Relaxed structures: Pm-3m TbZn(110) on Fm-3m ScSb(100)

6 cells of TbZn(110) on 6 of ScSb(100), with [1-12] along [011]; the film is strained by +1.4% and −4.4% in the plane and +1.2% along its normal. The learned potential PET-MAD placed the film on the substrate, for up to three pairs of terminations. DFT then relaxed up to 6 Å on each side of the interface, with the rest of the substrate held and the rest of the film rigid, and the same atoms of each slab alone.

The interface (24 Sb, 24 Sc, 30 Tb and 30 Zn atoms), relaxed in r2SCAN+rVV10:
108
Lattice="8.3039 0 0 0 12.4558 0 0 0 35.84" pbc="T T F"
Sb 0 0.005 7.026
Sb 4.152 0.005 7.026
Sb 0 4.157 7.026
Sb 4.152 4.157 7.026
Sb 0 8.309 7.026
Sb 4.152 8.309 7.026
Sc 2.073 2.085 7.324
Sc 6.225 2.085 7.324
Sc 2.073 6.237 7.324
Sc 6.225 6.237 7.324
Sc 2.073 10.389 7.324
Sc 6.225 10.389 7.324
Sc 0.001 0.003 10.061
Sc 4.153 0.003 10.061
Sc 0.001 4.155 10.061
Sc 4.153 4.155 10.061
Sc 0.001 8.307 10.061
Sc 4.153 8.307 10.061
Sb 2.076 2.079 10.152
Sb 6.228 2.079 10.152
Sb 2.076 6.231 10.152
Sb 6.228 6.231 10.152
Sb 2.076 10.383 10.152
Sb 6.228 10.383 10.152
Sb 8.295 8.312 12.946
Sb 4.144 0.005 13.009
Sb 0.018 4.147 13.025
Sb 4.153 4.138 12.955
Sc 6.223 6.224 12.991
Sb 4.127 8.305 13.025
Sb 0 12.446 13.008
Sc 2.083 2.075 13.09
Sc 6.259 2.067 13.092
Sc 2.074 6.225 13.099
Sc 2.061 10.376 13.088
Sc 6.188 10.384 13.091
Sc 4.314 4.155 15.733
Sc 8.132 8.282 15.714
Sb 6.222 6.221 15.835
Sc 4.073 0.013 15.852
Sc 0.02 4.21 15.904
Sc 4.12 8.236 15.905
Sc 0.064 12.425 15.851
Sb 6.341 2.017 16.173
Sb 2.161 2.176 16.177
Sb 1.974 10.263 16.169
Sb 6.106 10.416 16.178
Sb 2.067 6.226 16.304
Zn 3.375 0.986 18.644
Zn 0.746 11.482 18.643
Zn 5.949 3.167 18.66
Tb 3.171 4.197 18.728
Tb 0.91 8.26 18.721
Zn 6.389 9.21 18.67
Tb 6.21 12.434 18.684
Tb 0.441 2.023 18.756
Zn 0.535 5.156 18.78
Tb 6.189 6.185 18.796
Zn 3.563 7.304 18.774
Tb 3.647 10.437 18.767
Tb 4.784 2.09 21.18
Zn 1.995 3.097 21.239
Tb 7.559 4.11 21.233
Zn 7.586 7.231 21.249
Tb 4.834 8.319 21.228
Zn 2.096 9.345 21.239
Tb 7.611 10.34 21.179
Tb 2.044 12.451 21.227
Zn 7.559 0.95 21.298
Zn 4.8 5.194 21.265
Tb 2.043 6.225 21.298
Zn 4.836 11.482 21.303
Zn 3.428 1.028 23.739
Tb 0.66 2.066 23.739
Zn 6.196 3.104 23.739
Tb 3.428 4.142 23.739
Zn 0.66 5.18 23.739
Tb 6.196 6.218 23.739
Zn 3.428 7.256 23.739
Tb 0.66 8.294 23.739
Zn 6.196 9.332 23.739
Tb 3.428 10.37 23.739
Zn 0.66 11.408 23.739
Tb 6.196 12.446 23.739
Zn 7.582 1.027 26.332
Tb 4.812 2.061 26.251
Zn 2.046 3.103 26.332
Tb 7.58 4.137 26.251
Zn 4.814 5.179 26.332
Tb 2.045 6.213 26.251
Zn 7.582 7.255 26.332
Tb 4.812 8.289 26.251
Zn 2.046 9.331 26.332
Tb 7.58 10.365 26.251
Zn 4.814 11.407 26.332
Tb 2.045 12.441 26.251
Zn 3.433 1.016 28.727
Zn 6.201 3.092 28.727
Zn 0.665 5.168 28.727
Zn 3.433 7.243 28.727
Zn 6.201 9.319 28.727
Zn 0.665 11.396 28.727
Tb 0.665 2.055 28.815
Tb 3.433 4.131 28.815
Tb 6.201 6.207 28.815
Tb 0.665 8.283 28.815
Tb 3.433 10.359 28.815
Tb 6.201 12.435 28.815

The strained slab of Pm-3m TbZn(110) alone (30 Tb and 30 Zn atoms), relaxed in r2SCAN+rVV10:
60
Lattice="8.3039 0 0 0 12.4558 0 0 0 24" pbc="T T F"
Tb 0.662 2.062 6.984
Tb 3.43 4.138 6.984
Tb 6.198 6.214 6.984
Tb 0.662 8.29 6.984
Tb 3.43 10.366 6.984
Tb 6.198 12.442 6.984
Zn 3.43 1.023 7.08
Zn 6.197 3.099 7.08
Zn 0.662 5.175 7.08
Zn 3.43 7.251 7.08
Zn 6.197 9.327 7.08
Zn 0.662 11.403 7.08
Zn 7.578 1.03 9.423
Zn 2.042 3.106 9.423
Zn 4.81 5.182 9.423
Zn 7.578 7.258 9.423
Zn 2.042 9.334 9.423
Zn 4.81 11.41 9.423
Tb 4.809 2.066 9.511
Tb 7.577 4.142 9.511
Tb 2.041 6.218 9.511
Tb 4.809 8.294 9.511
Tb 7.577 10.37 9.511
Tb 2.041 12.446 9.511
Zn 3.426 1.03 11.999
Tb 0.658 2.068 11.999
Zn 6.194 3.106 11.999
Tb 3.426 4.144 11.999
Zn 0.658 5.182 11.999
Tb 6.194 6.22 11.999
Zn 3.426 7.258 11.999
Tb 0.658 8.296 11.999
Zn 6.194 9.334 11.999
Tb 3.426 10.372 11.999
Zn 0.658 11.41 11.999
Tb 6.194 12.448 11.999
Tb 4.81 2.063 14.511
Tb 7.578 4.139 14.511
Tb 2.042 6.215 14.511
Tb 4.81 8.291 14.511
Tb 7.578 10.367 14.511
Tb 2.042 12.443 14.511
Zn 7.58 1.029 14.592
Zn 2.043 3.105 14.592
Zn 4.811 5.181 14.592
Zn 7.58 7.257 14.592
Zn 2.043 9.333 14.592
Zn 4.811 11.409 14.592
Zn 3.431 1.018 16.987
Zn 6.199 3.094 16.987
Zn 0.663 5.17 16.987
Zn 3.431 7.246 16.987
Zn 6.199 9.322 16.987
Zn 0.663 11.398 16.987
Tb 0.663 2.057 17.075
Tb 3.431 4.133 17.075
Tb 6.199 6.209 17.075
Tb 0.663 8.285 17.075
Tb 3.431 10.361 17.075
Tb 6.199 12.437 17.075
